Relaxed structures from a DFT study of interstitial O near the interface of amorphous HfO2 on amorphous InGaZnO4

They can include metastable forms and reference structures, such as a clean host or a free molecule. Learned potentials proposed many of the starting structures, and made any amorphous part.

A periodic cell (Ga20Hf40In20O161Zn20, charge +2), relaxed in HSE06:
261
Lattice="11 0 0 0 11 0 0 0 26.3517" pbc="T T T"
O 7.894 1.006 0.034
O 6.092 8.377 0.066
In 1.717 9.297 0.279
O 5.163 0.07 0.478
O 4.383 5.722 0.451
Ga 0.868 4.321 0.746
O 3.45 8.275 0.68
In 9.51 2.145 0.906
O 10.371 5.587 0.875
Zn 5.229 2.003 1.037
O 0.192 7.962 1.121
O 7.652 9.763 1.497
Zn 6.984 7.502 1.605
O 7.187 5.419 1.694
In 4.821 9.576 1.843
In 9.697 9.56 1.874
O 0.734 10.292 1.858
In 1.872 1.033 1.956
O 0.793 2.855 2.026
O 1.844 5.389 1.968
Zn 7.273 0.574 2.064
O 3.647 2.138 2.218
Ga 8.998 5.503 2.236
In 3.63 6.606 2.235
O 8.795 7.451 2.299
O 6.639 2.413 2.358
Ga 0.644 6.768 2.473
O 9.256 0.841 2.636
O 9.235 3.652 2.636
O 5.357 7.759 2.764
O 3.182 10.436 2.846
Zn 2.93 3.763 2.91
Zn 6.184 4.207 2.917
O 1.968 7.836 3.118
O 5.844 10.85 3.39
O 4.484 4.895 3.452
O 10.452 5.923 3.629
Ga 1.59 9.616 3.587
Zn 4.218 0.917 3.731
In 0.093 3.85 3.808
Zn 8.138 2.464 3.86
O 10.309 9.3 3.927
O 1.191 0.625 4.101
O 7.65 6.017 4.529
In 9.107 7.614 4.511
In 10.167 0.381 4.598
O 1.98 4.044 4.591
In 5.793 7.222 4.738
O 3.684 6.882 4.923
Ga 6.825 10.402 4.852
O 6.743 3.314 5.015
O 7.282 8.676 4.97
O 8.149 0.706 5.223
O 10.172 2.651 5.193
O 3.712 1.707 5.398
O 2.03 9.459 5.434
In 3.621 4.884 5.527
Ga 7.232 4.848 5.885
In 1.984 0.645 6.089
Zn 5.394 2.2 6.051
Ga 2.986 8.053 6.11
O 5.956 0.121 6.322
O 5.613 5.653 6.294
O 9.898 7.524 6.452
O 10.929 10.755 6.496
O 4.721 8.533 6.705
Zn 0.368 8.809 6.759
Ga 10.588 3.067 6.941
Ga 7.689 1.015 7.081
O 0.025 4.781 7.423
O 8.284 4.936 7.4
O 1.803 7.449 7.359
O 3.265 4.529 7.538
Ga 4.838 10.199 7.465
O 0.951 1.94 7.593
Ga 9.73 6.119 7.569
O 6.417 2.289 7.692
Zn 5.508 7.016 7.695
O 3.099 10.765 7.708
O 9.141 2.201 7.765
Zn 1.706 5.629 8.03
O 8.404 10.628 8.056
In 10.346 0.397 8.416
O 7.118 7.351 8.683
O 0.57 9.551 8.848
In 7.736 3.495 8.898
O 5.684 10.469 9.047
Zn 1.961 2.311 9.155
Ga 4.158 4.584 9.217
O 4.428 6.497 9.213
O 10.193 6.708 9.316
In 7.493 9.258 9.257
Ga 2.333 10.07 9.258
Zn 5.411 1.433 9.465
O 3.86 2.751 9.583
O 6.031 4.548 9.995
O 2.322 5.456 10.067
Ga 10.858 8.357 10.072
O 3.553 8.973 10.067
O 2.075 0.532 10.285
O 7.1 2.006 10.264
O 10.044 0.921 10.37
In 6.215 6.688 10.505
Ga 3.075 7.189 10.502
O 8.903 4.018 10.613
O 9.226 9.053 10.575
Ga 9.518 5.744 10.738
O 1.239 2.826 10.917
O 1.316 7.908 11.136
O 6.422 8.828 11.08
Ga 4.858 9.888 11.151
O 4.924 0.725 11.324
In 8.292 0.768 11.351
Ga 1.604 4.48 11.544
Zn 0.577 0.625 11.566
In 3.271 1.912 11.588
Zn 6.725 3.42 11.642
O 8.072 6.506 11.564
O 4.433 6.784 11.821
O 10.903 5.281 11.871
O 3.325 3.983 12.215
In 9.81 3.316 12.447
In 8.507 8.537 12.484
O 0.176 9.974 12.601
Ga 4.354 5.303 12.837
O 7.868 2.264 12.879
O 4.248 9.508 12.88
O 7.912 10.571 12.948
Ga 0.972 8.372 13.006
O 10.637 1.587 13.121
O 6.096 4.574 13.137
O 2.397 1.089 13.284
O 10.285 7.537 13.374
Zn 7.601 5.907 13.497
O 0.946 3.963 13.614
O 1.897 6.719 13.603
Zn 5.577 8.52 13.714
O 7.223 7.718 13.847
O 9.172 4.797 13.916
Zn 10.164 10.787 13.957
Hf 0.116 5.791 14.054
Zn 3.148 10.46 14.1
Hf 7.247 0.98 14.533
Hf 1.214 2.168 14.509
O 4.272 5.598 14.671
O 1.853 8.929 14.74
O 5.482 2.213 14.882
Hf 5.586 4.187 15.253
Hf 3.081 7.252 15.295
O 8.796 10.936 15.331
O 0.482 0.421 15.536
O 4.772 8.286 15.494
O 2.78 2.655 15.704
O 10.567 2.881 15.679
O 5.956 10.85 15.713
O 8.071 2.386 15.771
O 7.122 5.193 15.94
Hf 9.06 4.249 15.963
O 10.539 5.752 16.018
O 3.16 10.881 16.036
O 2.078 5.608 16.176
Hf 4.491 1.28 16.477
Hf 9.742 1.229 16.554
Hf 1.333 9.876 16.68
O 7.695 7.939 16.811
Hf 6.053 9.113 16.977
O 4.741 3.881 17.05
O 2.496 7.961 17.148
O 10.894 8.28 17.06
Hf 2.697 3.924 17.278
Hf 0.841 6.59 17.559
O 0.776 2.096 17.748
O 10.297 10.617 17.747
O 0.686 3.509 17.928
O 8.752 4.628 17.856
O 5.82 1.419 18.008
Hf 7.061 6.149 17.959
O 5.358 7.432 18.008
Hf 9.104 8.782 18.047
O 3.351 2.205 18.348
O 7.551 10.096 18.28
O 9.273 1.931 18.386
O 2.15 10.268 18.404
O 4.94 9.932 18.553
O 2.397 5.381 18.712
O 0.795 1.57 19.026
Hf 3.604 8.405 19.038
O 6.16 4.869 19.09
Hf 5.289 3.079 19.168
O 10.743 5.847 19.161
O 8.359 7.156 19.151
Hf 9.947 3.685 19.318
O 1.603 7.735 19.607
Hf 6.352 0.17 19.729
Hf 9.921 0.375 19.689
Hf 2.694 0.705 19.79
O 10.072 9.138 19.86
O 6.884 2.336 20.215
O 4.618 1.215 20.416
Hf 1.432 5.723 20.445
O 8.69 4.663 20.487
O 3.083 9.797 20.616
O 4.218 7.397 20.664
O 8.199 10.989 20.713
O 0.659 0.124 20.804
O 9.78 2.144 20.832
O 4.375 3.859 20.834
O 0.493 3.996 20.78
Hf 9.272 6.543 20.931
Hf 0.811 9.063 21.05
O 2.359 2.02 21.379
O 6.03 9.87 21.433
Hf 7.523 3.501 21.727
O 0.146 7.001 21.67
Hf 4.567 5.688 21.837
O 7.984 7.757 21.816
Hf 0.468 2.203 21.931
O 6.517 5.234 22.149
O 2.475 5.847 22.124
Hf 4.217 9.203 22.305
Hf 7.973 9.722 22.334
Hf 4.161 2.296 22.369
O 10.12 9.501 22.549
O 2.109 8.626 22.592
O 4.056 0.182 22.85
O 8.944 5.562 22.833
O 6.168 2.427 22.902
O 5.093 7.364 23.127
O 8.676 2.891 23.271
O 4.126 4.244 23.295
O 0.655 0.779 23.496
Hf 7.263 6.693 23.547
Hf 1.515 6.964 23.546
O 0.401 3.348 23.573
O 8.527 0.08 23.942
O 7.3 8.724 24.047
O 3.269 2.054 24.315
Hf 9.69 4.367 24.373
Hf 10.404 10.395 24.374
O 3.972 9.234 24.51
O 6.122 0.281 24.581
Hf 7.306 1.966 24.599
O 0.058 6.002 24.592
O 2.943 6.343 24.741
Hf 4.122 0.204 24.909
O 5.896 5.802 24.868
O 0.627 8.595 24.904
Hf 1.208 2.014 25.058
O 8.486 6.297 25.229
Hf 4.005 4.329 25.272
Hf 4.595 7.402 25.363
O 8.248 3.557 25.641
O 5.561 3.049 25.766
Hf 7.292 9.985 25.76
O 10.771 0.768 25.92
Hf 10.133 7.251 25.881
O 9.301 9.216 25.861
O 10.744 3.305 25.964
O 2.262 3.656 26.043
O 2.369 0.35 26.138
Zn 6.884 4.82 26.244

A periodic cell (Ga40Hf80In40O321Zn40, charge +2), relaxed in HSE06:
521
Lattice="11 11 0 -11 11 0 0 0 26.3517" pbc="T T T"
O -3.049 12.04 0.048
O -4.906 8.391 0.091
O 6.082 8.397 0.112
O 7.924 12.05 0.064
In -9.263 9.29 0.287
In 1.73 9.296 0.277
O 4.402 16.72 0.439
O 4.379 5.735 0.455
O -5.81 11.092 0.505
O 5.2 11.08 0.49
Ga 0.858 4.316 0.74
O -7.535 8.267 0.679
O 3.457 8.277 0.684
Ga 0.857 15.302 0.728
In -1.417 2.11 0.934
O -0.621 5.586 0.873
In -1.385 13.074 0.94
O -0.622 16.565 0.874
Zn 5.244 13.015 1.034
O 0.195 7.955 1.128
Zn -5.773 13.025 1.056
O 0.206 18.939 1.141
O -3.324 9.774 1.498
O 7.672 9.778 1.518
Zn -4.022 7.465 1.592
Zn 6.974 7.45 1.595
O -3.807 5.401 1.674
O -3.807 16.386 1.683
In -6.148 9.563 1.836
In 4.857 9.562 1.834
In -1.29 9.526 1.883
O -10.253 10.271 1.874
O 0.75 10.281 1.87
In -9.119 12.021 1.948
In 1.9 12.019 1.932
In -1.293 20.519 1.881
O 0.753 2.825 2.005
O 1.84 5.363 1.986
O 0.747 13.806 1.992
O 1.848 16.351 1.971
Zn -3.719 11.583 2.052
Zn 7.286 11.588 2.071
Ga -1.998 5.494 2.224
In 3.632 6.605 2.228
O -7.363 13.138 2.236
O 3.649 13.144 2.217
Ga -1.995 16.479 2.226
In 3.642 17.597 2.205
O -2.217 7.436 2.309
O -2.217 18.423 2.305
O -4.378 13.397 2.406
O 6.617 13.406 2.403
Ga 0.649 6.76 2.477
Ga 0.661 17.743 2.485
O -1.764 3.653 2.639
O -1.762 14.635 2.645
O -1.731 11.823 2.664
O 9.265 11.85 2.671
O -5.637 7.742 2.771
O 5.363 7.74 2.779
O -7.796 10.423 2.841
O 3.21 10.432 2.836
Zn 2.948 3.769 2.925
Zn 2.96 14.771 2.913
Zn -4.804 15.205 2.939
Zn 6.2 15.213 2.927
O 1.981 7.823 3.119
O 1.992 18.811 3.119
O -5.141 10.831 3.399
O 5.859 10.835 3.4
O 4.496 4.895 3.472
O 4.501 15.905 3.467
O -0.544 5.917 3.631
Ga -9.374 9.6 3.584
Ga 1.631 9.613 3.583
O -0.54 16.904 3.631
Zn -6.763 11.907 3.73
Zn 4.245 11.919 3.721
In 0.098 3.844 3.802
In 0.101 14.826 3.797
O -0.701 9.278 3.937
Zn -2.857 13.446 3.87
Zn 8.15 13.456 3.871
O -0.702 20.277 3.935
O -9.793 11.612 4.1
O 1.209 11.61 4.101
O -3.356 5.996 4.532
In -1.901 7.596 4.518
O -3.356 16.994 4.539
In -1.899 18.59 4.513
O 1.983 4.029 4.598
In -0.818 11.356 4.602
In 10.178 11.363 4.596
O 1.988 15.026 4.582
In -5.215 7.2 4.743
In 5.79 7.202 4.75
O 3.682 6.868 4.944
Ga -4.168 10.385 4.865
Ga 6.836 10.384 4.862
O -3.725 8.654 4.989
O 7.28 8.654 4.989
O -4.245 14.296 5.038
O 6.763 14.299 5.04
O 3.681 17.871 4.956
O -0.817 2.649 5.195
O -2.839 11.686 5.237
O 8.159 11.686 5.239
O -0.807 13.633 5.196
O -8.965 9.443 5.434
O 2.056 9.45 5.431
O -7.274 12.697 5.402
O 3.73 12.704 5.393
In 3.617 4.873 5.549
In 3.616 15.874 5.543
Ga -3.762 4.838 5.901
Ga -3.768 15.832 5.904
Ga -8.011 8.048 6.14
Ga 2.995 8.044 6.129
In -9.008 11.637 6.088
In 2.004 11.635 6.084
Zn -5.594 13.182 6.067
Zn 5.411 13.185 6.059
O -5.382 5.641 6.311
O 5.616 5.64 6.315
O -5.037 11.106 6.338
O 5.962 11.102 6.333
O -1.1 7.507 6.457
O -0.051 10.73 6.495
O -1.101 18.504 6.455
O -0.066 21.754 6.49
O -6.276 8.524 6.731
O 4.73 8.511 6.731
Zn 0.371 8.787 6.767
Zn 0.359 19.804 6.751
Ga -0.399 3.063 6.944
Ga -0.392 14.056 6.942
Ga -3.3 12.001 7.092
Ga 7.699 12.001 7.089
O 0.037 4.774 7.436
O -2.705 4.928 7.412
O 1.803 7.438 7.367
O 0.034 15.77 7.433
O -2.708 15.92 7.412
O 1.794 18.448 7.378
Ga -6.158 10.19 7.487
Ga 4.848 10.182 7.479
O 0.965 1.936 7.594
O 3.269 4.537 7.563
Ga -1.261 6.11 7.587
O 0.973 12.928 7.585
O 3.259 15.534 7.551
Ga -1.268 17.105 7.582
Zn -5.48 7.008 7.713
Zn 5.52 6.997 7.726
O -7.902 10.749 7.706
O 3.108 10.75 7.706
O -4.564 13.279 7.705
O 6.428 13.272 7.704
O -1.849 2.193 7.762
O -1.84 13.188 7.764
Zn 1.71 5.626 8.074
O -2.588 10.608 8.06
O 8.408 10.616 8.071
Zn 1.706 16.631 8.067
In -0.641 11.377 8.403
In 10.35 11.398 8.415
O -3.865 7.343 8.695
O 7.138 7.333 8.7
O 0.549 20.556 8.822
In -3.249 3.485 8.916
O 0.576 9.533 8.856
In -3.229 14.482 8.919
O -5.304 10.465 9.065
O 5.69 10.457 9.062
Zn 1.985 2.297 9.156
Ga 4.169 4.576 9.249
Zn 1.974 13.304 9.157
Ga 4.16 15.58 9.235
O 4.449 17.483 9.236
O 4.457 6.48 9.258
O -0.783 6.704 9.327
In -3.49 9.248 9.284
In 7.499 9.242 9.279
Ga -8.682 10.044 9.253
Ga 2.337 10.055 9.256
O -0.819 17.693 9.326
Zn -5.554 12.446 9.477
Zn 5.431 12.441 9.462
O -7.119 13.742 9.579
O 3.874 13.746 9.572
O -7.425 8.957 10.014
O 3.564 8.954 10.042
O -4.942 15.531 10.015
O 6.047 15.529 9.999
Ga -0.163 19.355 10.043
O 2.343 5.447 10.103
Ga -0.124 8.354 10.104
O 2.338 16.456 10.085
O -8.906 11.516 10.275
O 2.103 11.522 10.281
O -0.92 11.901 10.345
O -3.857 12.991 10.271
O 7.121 12.998 10.277
O 10.054 11.931 10.366
In -4.759 6.659 10.517
In 6.259 6.66 10.539
Ga 3.1 7.18 10.539
Ga 3.088 18.19 10.519
O -2.052 4.011 10.592
O -1.767 9.028 10.595
O -1.78 20.05 10.59
Ga -1.461 5.738 10.748
O -2.084 15.007 10.653
Ga -1.462 16.735 10.781
O 1.284 2.816 10.925
O 1.279 13.825 10.919
O -4.589 8.815 11.092
O 6.405 8.804 11.087
Ga -6.145 9.906 11.1
Ga 4.861 9.905 11.111
O 1.324 18.948 11.055
O 1.341 7.893 11.152
O -6.049 11.735 11.32
O 4.942 11.738 11.309
In 8.311 11.747 11.361
In -2.649 11.772 11.363
Zn 0.596 0.646 11.555
Ga 1.626 4.463 11.595
O -2.909 6.491 11.58
Zn 0.602 11.624 11.551
In -7.705 12.902 11.598
In 3.29 12.918 11.594
Ga 1.61 15.482 11.581
O -2.9 17.498 11.616
Zn -4.206 14.43 11.662
Zn 6.694 14.387 11.673
O -0.086 5.269 11.886
O -6.525 6.794 11.852
O 4.467 6.781 11.875
O -0.073 16.294 11.9
O 3.374 3.972 12.212
O 3.348 14.988 12.204
In -1.198 3.306 12.449
In -2.488 8.512 12.518
In -1.161 14.328 12.529
In -2.453 19.523 12.534
O 0.208 9.96 12.567
O 0.191 20.979 12.559
O -6.827 9.508 12.798
O 4.226 9.508 12.822
Ga 4.413 5.269 12.864
O -3.02 10.555 12.941
O 7.881 10.55 12.938
O -3.112 13.242 12.889
O 7.891 13.256 12.875
Ga 4.35 16.304 12.875
Ga 0.984 19.369 12.937
Ga 1 8.374 13.025
O -0.329 1.595 13.116
O -0.34 12.552 13.093
O 6.083 15.569 13.137
O -4.846 15.574 13.162
O -8.576 12.087 13.294
O 2.489 12.105 13.321
O -0.699 7.54 13.395
O 1.958 17.769 13.418
O -0.679 18.543 13.374
Zn -3.43 5.873 13.534
Zn -5.518 8.383 13.498
Zn 5.55 8.41 13.523
O 0.992 3.969 13.614
O 1.9 6.696 13.607
O 0.957 14.943 13.61
Zn -3.288 16.893 13.653
O -3.832 7.695 13.835
O -1.822 4.786 13.918
O 7.219 7.704 13.867
Zn -0.823 10.76 13.924
Zn 10.26 10.775 13.977
O -1.76 15.718 13.996
Hf 0.11 5.777 14.068
Zn -7.85 10.433 14.112
Zn 3.231 10.457 14.133
Hf 0.184 16.807 14.137
Hf 1.242 2.165 14.519
Hf -3.717 11.989 14.546
Hf 7.265 11.961 14.536
Hf 1.245 13.147 14.51
O 4.299 5.562 14.697
O 1.884 8.918 14.729
O 4.197 16.56 14.71
O 1.799 19.932 14.742
O 5.473 13.196 14.832
O -5.484 13.212 14.888
Hf 2.974 18.247 15.234
Hf 3.071 7.209 15.282
O -6.277 8.274 15.342
O -2.192 10.861 15.324
O 8.851 10.925 15.299
Hf -5.338 15.182 15.272
Hf 5.512 15.158 15.322
O 4.75 8.284 15.358
O -10.458 11.405 15.525
O 0.518 11.36 15.498
O -0.42 2.862 15.671
O -5.019 10.859 15.714
O 6.011 10.856 15.741
O -8.195 13.64 15.724
O -0.387 13.741 15.673
O -2.888 13.346 15.774
O 8.086 13.355 15.775
O 1.637 16.8 15.758
O -3.897 5.197 15.92
O 2.572 13.628 15.937
O -3.812 16.201 15.937
O -0.811 16.986 15.944
Hf -1.961 4.209 15.961
O -0.469 5.739 16.022
O -7.777 10.842 16.041
O 3.236 10.885 16.054
Hf -1.802 15.215 16.137
O 2.07 5.588 16.17
Hf -1.22 12.12 16.529
Hf -6.488 12.278 16.474
Hf 4.55 12.349 16.538
Hf 9.797 12.188 16.551
Hf -9.675 9.812 16.737
Hf 1.388 9.879 16.688
O -3.332 8.117 16.839
Hf -5.077 9.029 16.771
Hf 5.921 9.048 16.834
O 7.628 8.078 16.904
O 4.846 14.59 17.045
O 2.497 7.961 17.124
O -0.097 8.28 17.058
O -6.215 14.871 17.065
O 2.483 18.892 17.147
O -0.113 19.249 17.136
Hf 2.729 3.924 17.29
Hf 0.651 17.384 17.427
O 0.115 15.237 17.543
Hf 0.845 6.588 17.55
O 10.462 10.605 17.742
Hf 2.003 14.375 17.721
O 0.811 2.08 17.753
O -2.247 4.626 17.84
O -5.697 7.352 17.847
O -0.487 10.63 17.784
O 0.721 3.496 17.925
Hf -3.974 6.156 17.921
O 5.223 7.372 17.878
O -5.187 12.403 18.026
O -2.428 15.648 17.954
Hf -3.973 17.14 17.992
Hf -1.842 8.824 18.07
O 5.901 12.349 18.058
Hf -1.861 19.794 18.116
O -1.692 1.953 18.347
O -1.632 12.978 18.299
O -8.715 10.246 18.397
O 2.259 10.257 18.398
O 3.469 13.038 18.359
O -7.636 13.227 18.38
O -5.839 9.834 18.528
O -2.988 10.435 18.503
O 7.983 10.39 18.538
O 5.134 9.841 18.576
O 2.239 16.238 18.594
O 2.403 5.386 18.706
O 1.047 13.108 18.896
O 0.809 1.548 19.028
Hf -7.389 8.406 19.006
Hf 3.622 8.428 19.029
O -4.843 4.89 19.057
O -2.669 7.169 19.097
Hf 5.306 14.075 19.121
O -0.246 5.858 19.152
Hf -5.701 14.089 19.179
O -4.938 15.954 19.182
O -2.725 18.188 19.187
Hf -1.032 3.698 19.296
Hf -0.957 14.73 19.253
O -0.326 17.049 19.309
O 1.624 7.741 19.6
Hf -1.237 11.423 19.646
Hf 9.796 11.375 19.664
O 1.681 18.806 19.718
Hf -4.61 11.177 19.755
Hf 6.397 11.195 19.789
Hf -8.292 11.711 19.805
Hf 2.602 11.766 19.769
O -0.951 8.984 19.918
O -0.942 20.108 19.936
O -4.085 13.364 20.192
O 6.908 13.376 20.212
Hf 1.445 5.72 20.445
O -6.349 12.227 20.424
O 4.622 12.213 20.444
Hf 1.458 16.831 20.401
O -2.281 4.706 20.461
O -6.763 7.284 20.539
O -2.259 15.662 20.492
O -7.799 9.831 20.615
O 3.068 9.826 20.626
O 0.596 11.13 20.641
O 4.251 7.433 20.651
O -1.202 13.176 20.746
O -1.224 2.175 20.786
O 0.528 3.981 20.766
O -10.375 11.123 20.801
O -6.644 14.836 20.843
O 4.352 14.853 20.784
O 0.516 15.078 20.781
Hf -1.708 6.606 20.861
O -2.806 11.091 20.901
O 8.199 11.097 20.931
Hf -1.703 17.546 20.915
Hf 0.827 9.088 21.017
Hf 0.781 20.086 21.105
O -4.945 9.85 21.433
O -8.626 12.987 21.42
O 2.355 12.999 21.442
O 6.045 9.845 21.466
Hf -3.414 3.515 21.714
O 0.17 6.978 21.669
Hf -3.401 14.507 21.705
O 0.161 18.03 21.749
Hf 4.614 5.695 21.787
O -3.008 7.754 21.817
Hf 4.576 16.671 21.788
Hf 0.463 2.178 21.906
Hf 0.457 13.262 21.881
O -2.99 18.761 21.865
O -4.475 5.224 22.131
O 2.522 5.866 22.102
O 2.492 16.865 22.106
O -4.457 16.221 22.153
Hf -6.757 9.245 22.324
Hf 4.223 9.211 22.288
Hf 4.196 13.284 22.337
Hf -3.01 9.707 22.368
Hf 7.973 9.711 22.393
Hf -6.804 13.32 22.379
O 2.099 8.644 22.59
O -0.864 9.489 22.562
O 2.146 19.659 22.612
O -0.87 20.493 22.616
O -2.056 5.535 22.81
O -2.052 16.532 22.839
O -6.891 11.207 22.88
O 4.086 11.187 22.862
O -4.778 13.437 22.912
O 6.216 13.448 22.908
O -5.914 7.377 23.088
O 5.096 7.355 23.114
O -2.239 2.838 23.228
O -2.21 13.823 23.204
O 4.162 4.262 23.288
O 4.139 15.231 23.268
O 0.658 0.775 23.506
Hf -3.725 6.675 23.523
Hf 1.532 6.967 23.515
O 0.637 11.797 23.452
Hf 1.533 17.971 23.521
O 0.441 3.34 23.554
O 0.452 14.37 23.555
Hf -3.722 17.685 23.554
O -2.445 11.064 23.987
O 8.547 11.071 24.021
O -3.711 8.715 24.068
O 7.279 8.72 24.105
Hf -1.29 4.367 24.328
O -7.709 13.076 24.334
O 3.292 13.058 24.325
Hf -1.281 15.367 24.336
Hf -0.55 10.383 24.364
Hf -0.567 21.388 24.412
O 3.991 9.241 24.508
O -6.99 9.26 24.533
Hf -3.59 12.931 24.544
O 0.08 6 24.576
O -4.841 11.293 24.609
O 6.149 11.297 24.596
Hf 7.378 12.951 24.562
O 0.092 16.996 24.602
O 2.952 6.359 24.739
O 2.968 17.343 24.733
O -5.095 5.82 24.85
O 0.649 8.595 24.906
Hf -6.841 11.23 24.936
Hf 4.152 11.211 24.908
O -5.095 16.824 24.885
O 0.649 19.6 24.925
Hf 1.224 2.03 25.043
Hf 1.23 13.018 25.012
O -2.493 6.333 25.204
Hf 3.995 15.329 25.239
O -2.491 17.339 25.227
Hf 3.999 4.347 25.264
Hf -6.387 7.407 25.338
Hf 4.608 7.413 25.351
O -2.777 3.602 25.539
O -2.79 14.599 25.505
Hf -3.674 9.984 25.77
Hf 7.309 10 25.789
O -5.469 14.096 25.824
O 5.549 14.087 25.794
O -0.269 3.306 25.947
Hf -0.848 7.244 25.863
O -1.673 9.213 25.866
O -0.164 11.743 25.917
O -0.271 14.279 25.942
Hf -0.843 18.24 25.881
O -1.674 20.217 25.903
O -0.18 0.77 25.955
O 2.254 3.671 26.041
O 2.252 14.659 26.027
O 2.402 11.34 26.141
Zn -4.161 4.781 26.233
O -8.601 11.347 26.154
Zn -4.159 15.76 26.243
